Relaxed point defects in Ge2As2Te5 (P-3m1)

Each is one defect in a periodic cell, named by the atoms that it adds and removes. Nearby atoms may have rearranged, and its site needn't be the most stable one. Unless it was free, the lattice is the bulk crystal's, which may come from another functional.

One Te vacancy (As14Ge14Te34, charge +2), relaxed in r2SCAN+rVV10:
62
Lattice="8.2348 7.1315 0 -2.0587 10.6973 0 0 0 16.7311" pbc="T T T"
Te 2.032 3.572 0.029
Te -0.003 7.126 0.031
Te 4.136 7.12 0.04
Te 8.23 7.142 0.044
Te 2.065 10.677 0.04
Te 6.174 10.703 0.021
Te 4.122 14.27 0.019
Ge 6.264 6.05 1.646
Ge 6.239 12.981 1.639
Ge 0.073 9.547 1.743
Ge 1.968 13.059 1.65
Ge 0.038 2.355 1.805
Ge 2.006 5.95 1.753
Ge 4.133 9.431 1.802
Te 0 4.763 3.486
Te 2.07 8.291 3.518
Te 6.182 8.3 3.486
Te 0.032 11.865 3.484
Te 4.13 11.874 3.543
Te 4.093 4.686 3.582
Te 6.168 15.468 3.605
As 2.276 3.664 5.245
As 5.986 10.807 5.187
As 4.157 7.196 5.337
As 2.006 10.67 5.349
As 6.221 17.525 5.302
As 0.045 7.027 5.379
As 4.117 14.234 5.41
Te 2.127 5.924 6.878
Te 6.229 5.885 6.9
Te 0.022 9.429 6.903
Te 4.134 9.52 6.859
Te 6.199 12.991 6.892
Te 2.053 13.076 6.912
Te 2.037 8.345 9.847
Te 6.181 8.366 9.839
Te -0.097 11.924 9.842
Te 6.155 15.473 9.848
Te -0.033 4.731 9.851
Te 4.076 4.785 9.873
Te 4.086 11.909 9.866
As 0.011 7.16 11.344
As 4.118 14.285 11.307
As 2.047 3.572 11.41
As 4.126 7.156 11.391
As 8.213 7.181 11.378
As 2.018 10.703 11.375
As 6.194 10.747 11.374
Te 0.003 2.378 13.281
Te 2.051 5.959 13.268
Te 6.149 5.958 13.281
Te -0.005 9.521 13.265
Te 4.093 9.534 13.273
Te 2.059 13.096 13.258
Te 6.164 13.105 13.265
Ge -0.044 4.789 14.91
Ge 4.108 4.768 14.941
Ge 6.156 8.269 14.914
Ge 2.062 8.361 14.885
Ge 0.067 11.944 14.871
Ge 4.167 11.926 14.944
Ge 6.156 15.459 14.947

One Te vacancy (As14Ge14Te34, charge -2), relaxed in r2SCAN+rVV10:
62
Lattice="8.2348 7.1315 0 -2.0587 10.6973 0 0 0 16.7311" pbc="T T T"
Ge 1.945 5.924 1.785
Ge 6.046 5.938 1.847
Ge 4.151 9.445 1.819
Ge -0.049 9.569 1.804
Ge 1.932 13.069 1.789
Ge -0.118 2.383 1.852
Ge 6.212 13.139 1.879
Te 6.265 8.244 3.436
Te 0.009 11.889 3.42
Te 4.129 11.854 3.443
Te 0.073 4.692 3.455
Te 4.143 4.72 3.467
Te 2.145 8.288 3.465
Te 6.247 15.422 3.488
As -0.173 7.105 5.294
As 4.025 7.21 5.34
As 1.841 10.822 5.325
As 5.92 10.785 5.265
As 3.956 14.364 5.306
As 1.863 3.6 5.759
As 8.185 7.291 5.882
Te 6.233 12.984 6.838
Te 2.156 5.906 6.898
Te -0.05 9.536 6.903
Te 4.195 9.492 6.879
Te 2.016 13.125 6.859
Te 6.268 5.907 6.961
Te 0.069 4.72 9.825
Te 4.165 4.747 9.83
Te 2.111 8.311 9.815
Te 6.26 8.331 9.791
Te 0.021 11.902 9.785
Te 4.18 11.862 9.792
Te 6.237 15.419 9.788
As 1.986 10.698 11.344
As 6.153 10.721 11.333
As 2.027 3.581 11.385
As -0.068 7.145 11.372
As 4.082 7.195 11.41
As 8.197 7.179 11.351
As 4.032 14.298 11.402
Te 0.09 2.33 13.192
Te 2.165 5.933 13.198
Te 6.265 5.926 13.171
Te 0.101 9.485 13.168
Te 4.184 9.486 13.183
Te 6.269 13.05 13.196
Te 2.153 13.059 13.185
Ge -0.047 4.781 14.937
Ge 4.086 4.736 14.952
Ge 2.03 8.343 14.957
Ge 6.11 8.352 14.971
Ge -0.05 11.868 14.977
Ge 4.093 11.934 15.007
Ge 6.115 15.471 14.967
Te 6.267 10.667 16.642
Te 2.169 3.537 16.665
Te 0.089 7.076 16.679
Te 4.218 7.09 16.684
Te 2.174 10.639 16.711
Te -1.946 10.656 16.685
Te 4.255 14.219 16.676

One Te vacancy (As14Ge14Te34, charge -1, atomic moments summing to 0.6 μB), relaxed in r2SCAN+rVV10:
62
Lattice="8.2348 7.1315 0 -2.0587 10.6973 0 0 0 16.7311" pbc="T T T"
Te 2.18 10.631 0.004
Ge -0.104 2.393 1.828
Ge 1.941 5.924 1.782
Ge 6.087 5.963 1.832
Ge 4.137 9.469 1.84
Ge -0.043 9.565 1.754
Ge 1.94 13.064 1.776
Ge 6.209 13.157 1.862
Te 0.029 11.873 3.42
Te 0.082 4.688 3.453
Te 4.177 4.724 3.472
Te 6.279 8.242 3.459
Te 2.131 8.28 3.485
Te 4.146 11.849 3.474
Te 6.243 15.416 3.48
As -0.167 7.144 5.309
As 4.023 7.212 5.311
As 1.865 10.796 5.299
As 5.914 10.777 5.297
As 4.012 14.384 5.304
As 1.944 3.597 5.633
As 8.178 7.315 5.814
Te 2.061 13.115 6.838
Te 2.169 5.911 6.876
Te 6.277 5.934 6.946
Te -0.041 9.526 6.872
Te 4.18 9.486 6.889
Te 6.228 12.992 6.859
Te 0.045 4.681 9.814
Te 4.157 4.747 9.849
Te 2.103 8.309 9.827
Te 6.248 8.322 9.797
Te 0.012 11.896 9.805
Te 4.168 11.861 9.793
Te 6.225 15.426 9.807
As 8.201 7.192 11.349
As 6.146 10.737 11.293
As 2.01 3.573 11.407
As -0.081 7.181 11.37
As 4.062 7.191 11.417
As 1.987 10.705 11.36
As 4.013 14.319 11.415
Te 0.092 2.326 13.211
Te 2.143 5.918 13.22
Te 6.254 5.909 13.194
Te 0.092 9.474 13.182
Te 4.161 9.47 13.215
Te 6.255 13.046 13.207
Te 2.146 13.052 13.202
Ge -0.067 4.78 14.924
Ge 4.083 4.759 14.95
Ge 2.04 8.352 14.937
Ge 6.09 8.346 14.982
Ge -0.058 11.892 14.976
Ge 4.098 11.939 14.995
Ge 6.101 15.456 14.962
Te 2.165 3.536 16.694
Te 0.071 7.057 16.704
Te 4.22 7.084 16.695
Te -1.945 10.644 16.687
Te 6.254 10.631 16.662
Te 4.241 14.211 16.686

One As vacancy (As13Ge14Te35, charge -3), loosely relaxed in r2SCAN+rVV10:
62
Lattice="8.2348 7.1315 0 -2.0587 10.6973 0 0 0 16.7311" pbc="T T T"
Ge -0.017 2.359 1.817
Ge 2.071 5.925 1.779
Ge 6.17 5.944 1.834
Ge -0.013 9.494 1.852
Ge 4.241 9.49 1.899
Ge 1.994 12.964 1.864
Ge 6.135 13.155 1.878
Te 0.021 4.726 3.45
Te 4.152 4.745 3.443
Te 4.137 11.873 3.411
Te 2.069 8.302 3.454
Te 6.233 8.303 3.475
Te 0.014 11.846 3.46
Te 6.178 15.453 3.472
As 1.945 3.517 5.4
As 4.178 6.994 5.433
As 0.047 7.233 5.437
As 2.037 10.613 5.415
As 6.256 10.68 5.447
As 4.096 14.312 5.455
Te 0.005 2.374 6.817
Te 0.048 9.502 6.835
Te 2.12 5.921 6.873
Te 6.184 5.895 6.874
Te 4.184 9.474 6.877
Te 2.039 13.007 6.882
Te 6.204 13.108 6.903
Te -0.007 4.819 9.845
Te 4.067 4.756 9.848
Te 2.063 8.328 9.832
Te 6.169 8.337 9.81
Te -0.019 11.919 9.829
Te 4.109 11.907 9.829
Te 6.147 15.504 9.812
As 0.015 0.03 11.398
As 2.084 3.628 11.417
As -0.01 7.119 11.384
As 4.084 7.163 11.376
As 2.028 10.71 11.395
As 6.157 10.71 11.418
As 4.121 14.289 11.401
Te -0.026 2.397 13.2
Te 6.177 5.933 13.187
Te 2.055 5.965 13.192
Te 4.127 9.516 13.186
Te 0.014 9.551 13.184
Te 2.059 13.092 13.194
Te 6.181 13.086 13.184
Ge -0.006 4.754 14.993
Ge 4.123 4.777 14.968
Ge 2.032 8.326 15.01
Ge 6.186 8.361 14.952
Ge -0.006 11.872 14.979
Ge 4.089 11.894 14.997
Ge 6.119 15.464 14.982
Te 2.064 3.583 16.666
Te 0.018 7.137 16.663
Te 4.117 7.12 16.666
Te -2.041 10.691 16.674
Te 2.049 10.718 16.664
Te 6.174 10.667 16.668
Te 4.149 14.272 16.652

One Ge vacancy (As14Ge13Te35, charge -2), relaxed in r2SCAN+rVV10:
62
Lattice="8.2348 7.1315 0 -2.0587 10.6973 0 0 0 16.7311" pbc="T T T"
Te 0.007 0.032 0
Te 6.215 10.684 0.003
Ge 2.017 5.889 1.795
Ge 6.216 5.934 1.796
Ge 4.126 9.448 1.777
Ge 0.004 9.503 1.771
Ge 6.186 13.043 1.779
Ge 2.067 13.082 1.788
Te 4.138 11.888 3.447
Te 6.19 15.441 3.449
Te 0.019 4.729 3.478
Te 4.131 4.745 3.458
Te 2.058 8.305 3.462
Te 6.181 8.332 3.484
Te -0.029 11.894 3.461
As 1.858 10.737 5.18
As 0.043 6.916 5.28
As 4.286 7.227 5.258
As 4.122 14.215 5.31
As 2.082 3.579 5.389
As 6.143 10.634 5.36
As -2.022 10.661 5.351
Te 6.222 5.913 6.845
Te 0.022 9.539 6.832
Te 2.086 13.07 6.838
Te 0.008 2.351 6.854
Te 2.084 5.901 6.898
Te 4.179 9.474 6.86
Te 6.192 13.051 6.865
Te 4.092 4.791 9.848
Te 2.023 8.37 9.823
Te -0.037 4.78 9.851
Te 6.166 8.331 9.872
Te 4.099 11.92 9.862
Te -0.012 11.953 9.872
Te 6.161 15.489 9.859
As 2.114 3.536 11.445
As 0 7.135 11.4
As 4.149 7.151 11.394
As 2 10.711 11.404
As 6.197 10.797 11.403
As 4.108 14.272 11.412
As 8.156 7.127 11.45
Te 0.004 2.395 13.243
Te 6.184 5.981 13.215
Te 0.002 9.532 13.233
Te 2.048 13.108 13.227
Te 6.174 13.082 13.221
Te 2.044 5.975 13.255
Te 4.101 9.532 13.253
Ge 2.065 8.345 14.942
Ge 3.992 4.701 15.044
Ge -0.023 4.763 14.96
Ge 6.137 8.333 14.953
Ge -0.017 11.896 14.987
Ge 4.244 11.833 15.074
Ge 6.165 15.59 15.082
Te 2.06 3.56 16.725
Te 0.003 7.135 16.725
Te 4.132 7.151 16.716
Te 2.055 10.704 16.715
Te 4.127 14.279 16.721

One interstitial Te atom (As14Ge14Te36, charge -2), relaxed in r2SCAN+rVV10:
64
Lattice="8.2348 7.1315 0 -2.0587 10.6973 0 0 0 16.7311" pbc="T T T"
Ge 0.088 9.678 1.647
Ge 0.199 2.276 1.737
Ge 6.324 6.009 1.665
Ge 2.161 6.108 1.74
Ge 4.253 9.555 1.747
Ge 6.08 12.973 1.744
Ge 2.087 13.115 1.701
Te 6.311 15.358 3.239
Te 0.052 4.605 3.341
Te 4.16 4.79 3.313
Te 0.111 11.825 3.323
Te 4.016 11.888 3.322
Te 2.099 8.329 3.396
Te 6.208 8.257 3.4
As 6.227 10.94 4.984
As 0.132 6.989 5.129
As 4.158 7.39 5.105
As 4.285 14.488 5.122
As 2.458 3.757 5.281
As -1.756 10.299 5.338
As 1.622 11.049 6.511
Te 6.227 13.077 6.588
Te 6.257 5.968 6.671
Te 2.065 5.914 6.781
Te 1.163 1.645 6.925
Te 3.82 9.589 6.902
Te 2.436 13.625 6.916
Te -0.17 8.928 7.003
Te 6.72 9.594 7.279
Te -0.004 4.689 9.899
Te 4.076 4.78 9.944
Te 2.013 8.266 9.863
Te 4.062 11.822 9.868
Te 6.126 15.383 9.898
Te 6.13 8.124 9.994
Te 0.03 11.758 9.987
As 0.067 7.154 11.362
As 2.129 10.701 11.437
As 2.108 3.655 11.461
As 6.207 10.637 11.451
As 4.229 14.267 11.466
As 4.172 7.069 11.565
As -1.938 10.705 11.578
Te -0.008 2.302 13.238
Te 6.158 12.989 13.215
Te 2.024 5.886 13.272
Te 6.173 5.87 13.267
Te 0.021 9.408 13.262
Te 4.146 9.441 13.266
Te 2.065 13.027 13.254
Ge 4.166 4.77 14.945
Ge 6.208 8.379 14.911
Ge 0.143 11.934 14.917
Ge 4.203 11.907 14.917
Ge 0.061 4.804 15.035
Ge 2.093 8.327 15.029
Ge 6.256 15.401 14.975
Te 2.008 3.488 16.643
Te 0.023 7.06 16.648
Te 2.087 10.644 16.649
Te 4.126 14.203 16.65
Te 6.18 17.749 16.635
Te 4.119 7.058 16.69
Te 6.187 10.612 16.659

One interstitial Te atom (As14Ge14Te36, charge -1, atomic moments summing to 0.6 μB), relaxed in r2SCAN+rVV10:
64
Lattice="8.2348 7.1315 0 -2.0587 10.6973 0 0 0 16.7311" pbc="T T T"
Ge 0.145 2.302 1.71
Ge 6.314 6.003 1.676
Ge 0.091 9.633 1.656
Ge 6.102 12.987 1.733
Ge 2.107 13.133 1.69
Ge 2.149 6.092 1.758
Ge 4.233 9.559 1.759
Te 4.171 4.812 3.329
Te 0.065 11.827 3.287
Te 4.03 11.91 3.32
Te 6.284 15.356 3.253
Te 0.018 4.583 3.395
Te 2.082 8.314 3.412
Te 6.203 8.266 3.423
As 4.198 7.304 5.141
As 6.186 10.94 5.053
As 2.413 3.739 5.234
As 0.134 6.978 5.168
As -1.791 10.363 5.234
As 4.298 14.463 5.158
As 1.821 10.985 5.984
Te 6.262 5.949 6.715
Te 6.211 13.102 6.67
Te 2.053 5.87 6.808
Te 1.195 1.666 6.867
Te -0.117 9.046 6.897
Te 3.853 9.552 6.887
Te 2.408 13.477 6.901
Te 6.833 9.643 7.335
Te -0.002 4.716 9.907
Te 4.071 4.773 9.928
Te 2.02 8.262 9.878
Te 4.061 11.838 9.871
Te 6.141 15.395 9.889
Te 6.113 8.126 10.011
Te 0.022 11.772 10.02
As 0.073 7.151 11.386
As 2.15 10.725 11.449
As 4.22 14.279 11.442
As 2.107 3.655 11.459
As 6.238 10.635 11.473
As 4.146 7.085 11.554
As -1.948 10.674 11.575
Te 6.155 12.999 13.238
Te -0.021 2.307 13.257
Te 2.017 5.887 13.294
Te 6.163 5.874 13.283
Te 0.007 9.432 13.285
Te 4.134 9.447 13.28
Te 2.073 13.028 13.272
Ge 6.206 8.366 14.939
Ge 0.139 11.93 14.943
Ge 4.2 11.912 14.914
Ge 0.055 4.803 15.016
Ge 4.164 4.779 14.956
Ge 2.085 8.319 15.039
Ge 6.27 15.428 14.971
Te 2.003 3.498 16.669
Te 0.017 7.06 16.655
Te 4.089 7.061 16.708
Te 2.081 10.647 16.673
Te 6.17 10.611 16.689
Te 4.109 14.205 16.67
Te 6.165 17.751 16.656

One interstitial As atom (As15Ge14Te35, charge +5), relaxed in r2SCAN+rVV10:
64
Lattice="8.2348 7.1315 0 -2.0587 10.6973 0 0 0 16.7311" pbc="T T T"
Te -0.001 -0.001 0.021
Te 2.047 3.523 0.043
Te -0.061 7.088 0.045
Te 4.09 7.051 0.049
Te 2.051 10.635 0.03
Te 4.092 14.238 0.025
Te 6.152 10.664 0.065
Ge 2.098 13.097 1.52
Ge 0.072 2.4 1.648
Ge 6.327 5.964 1.577
Ge 0.169 9.41 1.618
Ge 6.161 13.125 1.62
Ge 2.126 5.885 1.701
Ge 4.236 9.51 1.758
Te 4.27 4.753 3.399
Te -0.188 4.776 3.497
Te 2.009 8.269 3.544
Te -0.03 11.756 3.48
Te 6.13 8.256 3.576
Te 4.086 11.795 3.569
Te 6.185 15.409 3.578
As 3.05 2.985 4.961
As 5.938 10.705 5.229
As 4.283 7.113 5.3
As 0.005 7.28 5.325
As 2.139 10.471 5.376
As -2.017 10.684 5.425
As 4.418 14.271 5.36
As 1.076 4.068 5.78
Te 6.224 5.899 6.939
Te 4.119 9.398 6.915
Te 6.197 13.034 6.94
Te 0.005 9.449 6.963
Te -0.201 2.194 7.146
Te 2.28 12.848 7.097
Te 1.997 6.082 7.163
Te -0.013 4.68 9.806
Te 4.105 4.768 9.783
Te 2.047 8.336 9.816
Te 6.171 8.31 9.845
Te 0.017 11.858 9.811
Te 4.061 11.939 9.777
Te 6.159 15.434 9.781
As 2.166 3.605 11.284
As 0.086 7.15 11.261
As 4.178 7.163 11.312
As -1.914 10.67 11.325
As 2.149 10.839 11.306
As 4.187 14.304 11.279
As 6.397 10.599 11.415
Te 0.004 9.479 13.25
Te 0.003 2.364 13.259
Te 2.059 5.93 13.252
Te 6.157 5.953 13.256
Te 4.129 9.478 13.283
Te 2.09 13.034 13.285
Te 6.18 13.075 13.255
Ge 0.046 4.806 14.812
Ge 4.185 4.849 14.818
Ge 4.242 11.876 14.821
Ge 6.255 15.481 14.799
Ge 2.197 8.323 14.852
Ge 6.257 8.352 14.894
Ge 0.176 11.824 14.887

One interstitial As atom (As15Ge14Te35, charge +3), relaxed in r2SCAN+rVV10:
64
Lattice="8.2348 7.1315 0 -2.0587 10.6973 0 0 0 16.7311" pbc="T T T"
Te 2.06 3.578 0.019
Te -0.002 7.127 0.03
Te 4.114 7.125 0.006
Ge 6.206 5.912 1.745
Ge 6.266 13.032 1.711
Ge 2.059 13.142 1.691
Ge 0.003 2.346 1.781
Ge 2.048 5.921 1.757
Ge 4.005 9.435 1.754
Ge -0.012 9.493 1.752
Te 0.005 4.735 3.448
Te 4.146 4.728 3.445
Te 6.167 8.308 3.409
Te 0.032 11.88 3.411
Te 6.191 15.418 3.399
Te 2.06 8.304 3.478
Te 4.132 11.86 3.474
As -2.026 10.692 5.025
As 2.186 3.559 5.278
As -0.059 6.97 5.328
As 4.041 7.211 5.277
As 2.132 10.731 5.259
As 6.083 10.686 5.252
As 4.123 14.166 5.265
Te 0.055 2.332 6.733
Te 6.256 5.918 6.737
Te 2.098 5.918 6.819
Te 0 9.482 6.766
Te 4.118 9.496 6.848
Te 6.184 13.01 6.858
Te 2.109 13.055 6.85
As -2.047 10.695 8.373
Te -0.009 4.824 9.869
Te 4.064 4.774 9.877
Te 2.062 8.331 9.88
Te 4.078 11.91 9.91
Te 6.18 8.347 9.958
Te -0.078 11.911 9.989
Te 6.122 15.501 9.994
As 6.233 10.856 11.399
As 2.044 3.668 11.464
As 0.093 7.145 11.477
As 4.047 7.096 11.47
As 2.133 10.609 11.456
As 3.974 14.262 11.455
As 8.193 7.13 11.71
Te 2.044 5.968 13.249
Te 4.117 9.525 13.248
Te -0.014 2.411 13.329
Te 6.144 5.95 13.319
Te 0.01 9.523 13.316
Te 2.029 13.099 13.278
Te 6.17 13.095 13.278
Ge 4.111 4.682 15.043
Ge -0.097 4.792 15.017
Ge 6.185 8.334 14.979
Ge 2.168 8.395 14.977
Ge -0.04 11.911 14.993
Ge 4.124 11.907 14.97
Ge 6.169 15.48 14.953
Te 0 0.002 16.729
Te 2.064 10.704 16.72
Te 6.179 10.703 16.695
Te 4.117 14.251 16.706

One interstitial As atom (As15Ge14Te35, charge +4, atomic moments summing to 0.7 μB), relaxed in r2SCAN+rVV10:
64
Lattice="8.2348 7.1315 0 -2.0587 10.6973 0 0 0 16.7311" pbc="T T T"
Te 2.048 3.518 0.045
Te -0.036 7.083 0.044
Te 4.107 7.056 0.028
Te 2.048 10.633 0.039
Te 6.152 10.652 0.034
Te 4.087 14.213 0.031
Ge 6.302 5.962 1.543
Ge 2.096 13.071 1.548
Ge 0.151 9.413 1.607
Ge 0.064 2.41 1.681
Ge 2.128 5.879 1.735
Ge 4.259 9.502 1.693
Ge 6.205 13.11 1.664
Te -0.108 4.727 3.389
Te 4.263 4.733 3.431
Te 6.154 8.227 3.526
Te 2.031 8.281 3.521
Te -0.019 11.784 3.49
Te 4.111 11.769 3.53
Te 6.191 15.377 3.549
As 2.878 3.1 5
As 5.957 10.619 5.182
As 4.276 7.075 5.313
As 0.067 7.344 5.252
As 2.155 10.547 5.343
As 4.419 14.205 5.336
As -2.018 10.673 5.403
As 0.914 4.213 5.92
Te 6.248 5.85 6.915
Te 4.135 9.416 6.876
Te 0.014 9.458 6.91
Te 6.209 12.949 6.909
Te 2.226 12.902 7.007
Te -0.178 2.067 7.172
Te 2.176 6.181 7.176
Te -0.016 4.698 9.801
Te 4.118 4.761 9.806
Te 0.011 11.852 9.824
Te 4.069 11.904 9.802
Te 6.163 15.429 9.795
Te 6.137 8.29 9.856
Te 2.037 8.387 9.875
As 2.142 3.598 11.282
As 0.077 7.21 11.309
As -1.943 10.695 11.327
As 2.16 10.813 11.348
As 4.187 14.304 11.296
As 4.192 7.176 11.377
As 6.352 10.653 11.377
Te -0.003 2.353 13.251
Te 2.057 5.918 13.274
Te 6.163 5.941 13.254
Te -0.001 9.479 13.264
Te 4.119 9.484 13.289
Te 2.076 13.058 13.299
Te 6.184 13.055 13.271
Ge 0.065 4.782 14.815
Ge 4.194 4.823 14.837
Ge 4.228 11.911 14.849
Ge 6.26 15.482 14.841
Ge 2.178 8.313 14.856
Ge 6.245 8.349 14.914
Ge 0.151 11.88 14.884
Te 6.173 17.792 16.727

One interstitial Ge atom (As14Ge15Te35, charge +4), loosely relaxed in r2SCAN+rVV10:
64
Lattice="8.2348 7.1315 0 -2.0587 10.6973 0 0 0 16.7311" pbc="T T T"
Te 1.991 3.466 0.031
Te -0.069 7.014 0.037
Te 6.167 17.703 0.05
Te 4.063 6.995 0.086
Te 2.067 10.621 0.08
Te 6.145 10.571 0.058
Te 4.063 14.158 0.066
Ge 0.049 2.323 1.672
Ge 2.085 5.941 1.704
Ge 6.237 6.015 1.701
Ge 4.155 9.575 1.673
Ge 6.203 13.099 1.682
Ge 2.028 13.182 1.664
Ge 0.159 9.544 1.752
Te -0.042 4.593 3.526
Te 4.073 4.627 3.478
Te 2.024 8.139 3.52
Te 6.159 8.179 3.522
Te -0.055 11.735 3.476
Te 3.97 11.774 3.492
Te 6.187 15.33 3.486
As 0.118 6.881 5.137
As 2.166 3.651 5.163
As 8.169 7.197 5.156
As 5.921 10.836 5.158
As 4.352 14.432 5.225
As 2.052 10.529 5.283
As 4.181 7.126 5.38
Te 2.072 5.778 6.844
Te 6.115 12.932 6.839
Te -0.158 2.221 6.88
Te 6.212 5.828 6.886
Te 0.024 9.241 6.915
Te 4.095 9.395 6.875
Te 2.067 12.852 6.901
Ge -0.098 11.713 7.755
Te -0.013 4.849 9.811
Te 4.049 4.827 9.844
Te 6.084 8.332 9.833
Te 2.066 8.365 9.847
Te 6.135 15.481 9.821
Te 4.133 11.881 9.858
Te -0.052 11.974 10.314
As 0.035 7.411 11.341
As 6.259 10.955 11.325
As 2.07 4.022 11.441
As 4.14 7.341 11.401
As 8.046 7.254 11.418
As 4.152 14.462 11.358
As 2.361 10.775 11.548
Te 6.163 13.087 13.248
Te -0.034 2.331 13.308
Te 6.115 5.891 13.3
Te -0.011 9.493 13.312
Te 4.142 9.485 13.324
Te 2.081 13.057 13.305
Te 2.018 6.014 13.357
Ge 0.056 12.018 14.845
Ge 0.008 4.883 14.909
Ge 4.109 4.877 14.949
Ge 2.112 8.502 14.949
Ge 4.186 12.052 14.907
Ge 6.237 15.535 14.883
Ge 6.341 8.37 15.004

One interstitial Ge atom (As14Ge15Te35, charge +2), relaxed in r2SCAN+rVV10:
64
Lattice="8.2348 7.1315 0 -2.0587 10.6973 0 0 0 16.7311" pbc="T T T"
Te 0 0 -0.002
Te 2.062 3.574 0.017
Te -0.001 7.13 0.027
Te 4.122 7.126 0.007
Ge 2.059 5.923 1.748
Ge 6.202 5.916 1.746
Ge 6.247 13.028 1.711
Ge 2.072 13.124 1.701
Ge 0.002 2.347 1.775
Ge -0.008 9.488 1.764
Ge 4.023 9.454 1.751
Te 0.008 4.735 3.444
Te 4.142 4.729 3.443
Te 6.167 8.305 3.418
Te 0.023 11.879 3.418
Te 6.194 15.42 3.408
Te 2.066 8.302 3.468
Te 4.131 11.858 3.46
As -2.032 10.691 5.041
As 2.151 3.559 5.273
As -0.04 6.997 5.318
As 4.067 7.176 5.288
As 2.125 10.703 5.263
As 6.108 10.693 5.255
As 4.111 14.176 5.26
Te 0.047 2.36 6.746
Te 2.094 5.917 6.824
Te 6.209 5.895 6.752
Te 0.026 9.47 6.765
Te 4.132 9.492 6.848
Te 2.105 13.05 6.843
Te 6.186 13.02 6.851
Ge -2.056 10.695 8.369
Te -0.009 4.81 9.877
Te 4.072 4.779 9.885
Te 2.046 8.337 9.881
Te 4.079 11.914 9.903
Te 6.152 8.358 9.961
Te -0.028 11.935 9.973
Te 6.131 15.47 9.982
As 2.104 10.649 11.443
As 6.212 10.83 11.409
As 2.06 3.651 11.468
As 0.067 7.136 11.475
As 4.048 7.124 11.467
As 4.016 14.266 11.457
As 8.199 7.132 11.691
Te -0.017 2.408 13.319
Te 2.046 5.972 13.266
Te 6.154 5.953 13.309
Te 0.009 9.524 13.31
Te 4.111 9.526 13.26
Te 2.036 13.1 13.283
Te 6.168 13.093 13.282
Ge 4.1 4.7 15.031
Ge -0.075 4.797 15.017
Ge 6.18 8.339 14.965
Ge 2.146 8.375 14.979
Ge -0.034 11.907 14.988
Ge 4.113 11.904 14.981
Ge 6.168 15.479 14.958
Te 2.056 10.704 16.72
Te 6.179 10.699 16.699
Te 4.116 14.254 16.71

One interstitial Ge atom (As14Ge15Te35, charge +3, atomic moments summing to 0.6 μB), relaxed in r2SCAN+rVV10:
64
Lattice="8.2348 7.1315 0 -2.0587 10.6973 0 0 0 16.7311" pbc="T T T"
Te 1.996 3.45 0.016
Te -0.058 7.008 0.02
Te 6.157 10.568 0.041
Te 4.057 14.145 0.043
Te 6.168 17.703 0.026
Te 4.083 7.012 0.058
Te 2.067 10.604 0.06
Ge 2.083 5.971 1.705
Ge 6.242 6.002 1.704
Ge 0.131 9.561 1.735
Ge 4.156 9.577 1.703
Ge 6.189 13.108 1.691
Ge 2.021 13.17 1.681
Ge 0.027 2.397 1.752
Te -0.028 4.615 3.463
Te 4.091 4.642 3.459
Te 2.039 8.159 3.488
Te 6.163 8.189 3.492
Te -0.045 11.737 3.461
Te 4.016 11.79 3.466
Te 6.193 15.332 3.471
As 2.159 3.677 5.145
As 5.996 10.86 5.137
As 0.127 6.963 5.218
As 8.177 7.187 5.186
As 4.33 14.433 5.216
As 4.177 7.167 5.349
As 2.067 10.594 5.273
Te 2.079 5.784 6.832
Te 4.116 9.418 6.842
Te 6.154 12.953 6.822
Te -0.15 2.24 6.856
Te 6.212 5.838 6.863
Te 0.019 9.245 6.871
Te 2.108 12.895 6.862
Ge -0.065 11.756 7.769
Te -0.013 4.807 9.827
Te 4.051 4.784 9.848
Te 6.135 15.472 9.821
Te 6.094 8.3 9.85
Te 2.056 8.356 9.851
Te 4.127 11.865 9.869
Te -0.059 11.949 10.34
As 4.119 7.324 11.401
As 0.014 7.395 11.358
As 6.248 10.925 11.359
As 4.131 14.44 11.358
As 2.065 3.967 11.456
As 8.02 7.23 11.49
As 2.33 10.775 11.565
Te -0.034 2.314 13.319
Te 6.105 5.882 13.296
Te 2.01 5.986 13.347
Te -0.02 9.477 13.307
Te 4.137 9.463 13.316
Te 2.084 13.047 13.307
Te 6.165 13.069 13.253
Ge -0.009 4.872 14.922
Ge 0.055 12.005 14.882
Ge 4.182 12.025 14.913
Ge 6.209 15.544 14.918
Ge 4.081 4.864 14.98
Ge 6.305 8.365 15.025
Ge 2.097 8.469 14.961

Te in place of one As atom (As13Ge14Te36, charge +1), relaxed in r2SCAN+rVV10:
63
Lattice="8.2348 7.1315 0 -2.0587 10.6973 0 0 0 16.7311" pbc="T T T"
Te 2.063 3.559 0.009
Te -0.004 7.127 0.01
Te 4.12 7.131 0.005
Te 8.232 7.13 0.011
Te 2.049 10.698 0.002
Te 6.178 10.684 0.001
Te 4.112 14.265 0.005
Ge 4.08 9.503 1.719
Ge 6.194 13.027 1.716
Ge 2.096 13.086 1.712
Ge 0.022 2.372 1.757
Ge 2.07 5.931 1.777
Ge 6.184 5.926 1.751
Ge 0.007 9.483 1.755
Te 0.007 4.736 3.487
Te 4.114 4.736 3.489
Te 2.068 8.296 3.482
Te 6.128 8.326 3.459
Te 0.051 11.888 3.467
Te 4.12 11.864 3.494
Te 6.179 15.37 3.456
As 2.061 3.574 5.327
As 0.02 7.086 5.334
As 4.095 7.104 5.317
Te -2.055 10.674 5.303
As 2.112 10.666 5.348
As 6.162 10.726 5.335
As 4.083 14.208 5.332
Te 2.07 5.905 6.858
Te 4.156 9.481 6.873
Te 2.086 13.029 6.873
Te 6.191 13.06 6.866
Te 0.019 2.501 6.972
Te 6.054 5.834 6.951
Te 0.148 9.405 6.959
Te -0.02 4.803 9.871
Te 4.083 4.778 9.875
Te 2.047 8.344 9.869
Te 6.146 8.335 9.865
Te -0.023 11.909 9.862
Te 4.094 11.915 9.862
Te 6.156 15.48 9.863
As -0.006 0.03 11.382
As 2.046 3.578 11.391
As 4.129 7.142 11.403
As 0.004 7.175 11.396
As 2.075 10.727 11.389
As 6.178 10.728 11.381
As 4.123 14.282 11.388
Te -0.011 2.39 13.253
Te 2.046 5.961 13.259
Te 6.174 5.956 13.256
Te -0.006 9.532 13.259
Te 4.109 9.528 13.254
Te 2.048 13.092 13.251
Te 6.168 13.094 13.251
Ge -0.004 4.768 14.939
Ge 4.11 4.776 14.929
Ge 2.056 8.333 14.929
Ge 6.172 8.324 14.943
Ge -0.011 11.916 14.934
Ge 4.112 11.901 14.921
Ge 6.2 15.482 14.932
